Relaxed structures from a DFT study of the aqueous cleavage of the Al-O bond of Al(OH)2(H2O)-OSi(OH)3 (a cluster model of a silicate of Al) by NH2OH (by its O); 3 further explicit waters

They can include metastable forms and fragments. Learned potentials proposed many of the starting structures.

The reactants' complex (1 Al, 16 H, 1 N, 11 O and 1 Si atoms, singlet), relaxed in B3LYP-D4 in a continuum of water:
30
pbc="F F F"
O -1.36 0.596 3.135
Si 0.175 0.651 2.564
O 0.861 -0.832 2.728
O 0.995 1.66 3.583
O 0.232 1.166 1.044
Al -0.505 1.107 -0.534
O -1.858 2.235 -0.497
O -1.045 -0.553 -0.939
O -3.086 2.263 1.885
O 0.007 -1.45 -3.154
N 1.296 -0.903 -3.029
O 0.341 -2.361 0.521
O 2.494 -2.576 -1.161
O 0.685 1.406 -1.806
H -2.011 1.226 2.723
H 0.688 -1.46 1.984
H 1.943 1.775 3.425
H -2.419 2.312 -1.281
H -1.991 -0.738 -0.855
H -2.672 2.309 0.978
H -3.043 3.167 2.23
H -0.478 -1.148 -2.315
H 1.715 -0.874 -3.966
H 1.877 -1.508 -2.389
H -0.185 -3.164 0.654
H -0.231 -1.745 -0.014
H 1.762 -2.553 -0.495
H 3.265 -2.204 -0.706
H 1.216 0.082 -2.623
H 1.334 2.113 -1.689

The products' complex (1 Al, 16 H, 1 N, 11 O and 1 Si atoms, singlet), relaxed in B3LYP-D4 in a continuum of water:
30
pbc="F F F"
O 1.36 -1.505 -4.279
Si 0.991 -0.742 -2.874
O 0.086 0.589 -3.147
O 2.463 -0.345 -2.287
O 0.183 -1.799 -1.916
Al -1.491 0.936 0.207
O -0.109 1.989 0.465
O -2.781 1.156 1.377
O -1.919 1.069 -1.491
O -0.994 -0.81 0.327
N -0.511 -1.428 1.482
O 2.218 -0.99 1.609
O -2.115 -0.341 3.503
O 2.343 1.157 -0.053
H 0.63 -1.855 -4.81
H -0.694 0.776 -2.547
H 2.468 0.241 -1.487
H -0.1 2.53 1.266
H -3.132 2.047 1.513
H -0.255 -1.455 -1.098
H -2.696 0.581 -1.797
H -1.035 -1.092 2.334
H 0.526 -1.249 1.591
H -0.659 -2.441 1.39
H 2.367 -0.184 1.055
H 2.535 -0.755 2.494
H -2.449 0.316 2.835
H -1.627 0.182 4.157
H 1.427 1.532 0.123
H 2.968 1.889 0.058

An intermediate (1 Al, 16 H, 1 N, 11 O and 1 Si atoms, singlet), relaxed in B3LYP-D4 in a continuum of water:
30
pbc="F F F"
O 1.933 -0.457 2.184
Si 1.816 0.528 0.883
O 2.339 -0.358 -0.401
O 2.896 1.773 0.996
O 0.328 1.087 0.682
Al -1.383 0.794 0.665
O -1.988 0.868 2.309
O -2.047 1.923 -0.513
O 1.745 0.76 -2.755
O -1.753 -0.908 0.165
N -1.393 -1.452 -1.068
O -0.237 -0.573 3.79
O 1.04 -2.745 -0.704
O -1.002 0.83 -2.741
H 1.147 -0.508 2.791
H 2.17 0.039 -1.301
H 2.729 2.452 1.666
H -2.923 0.687 2.475
H -3.01 1.983 -0.589
H 2.011 0.23 -3.522
H 0.758 0.806 -2.801
H -1.274 -0.716 -1.805
H -2.133 -2.097 -1.374
H -0.492 -1.994 -0.969
H -0.08 -0.115 4.629
H -0.928 -0.032 3.321
H 1.596 -1.942 -0.551
H 1.067 -3.235 0.132
H -1.43 1.386 -2.035
H -1.502 0.986 -3.557

An intermediate (1 Al, 16 H, 1 N, 11 O and 1 Si atoms, singlet), relaxed in B3LYP-D4 in a continuum of water:
30
pbc="F F F"
O -2.57 1.345 -0.978
Si -2.319 -0.23 -0.655
O -3.605 -0.762 0.21
O -2.165 -1.186 -1.953
O -0.896 -0.4 0.194
Al 0.966 -1.064 -0.311
O 1.19 -1.662 1.355
O 1.348 0.608 -0.815
O 0.17 -2.135 -1.51
O 2.761 -1.626 -0.717
N 3.218 -2.696 0.041
O -0.874 0.969 2.381
O -0.477 3.48 1.461
O -0.238 2.641 -1.124
H -1.755 1.899 -1.124
H -4.001 -0.162 0.86
H -1.266 -1.659 -1.952
H 0.407 -1.815 1.898
H 3.109 -3.592 -0.46
H -0.854 0.118 1.073
H 0.757 -2.545 -2.159
H 2.657 -2.729 0.922
H 4.215 -2.579 0.269
H 2.27 0.766 -1.06
H -0.716 1.913 2.108
H -0.119 0.731 2.941
H -0.394 3.289 0.493
H -1.275 4.024 1.544
H 0.035 3.181 -1.88
H 0.424 1.877 -1.05
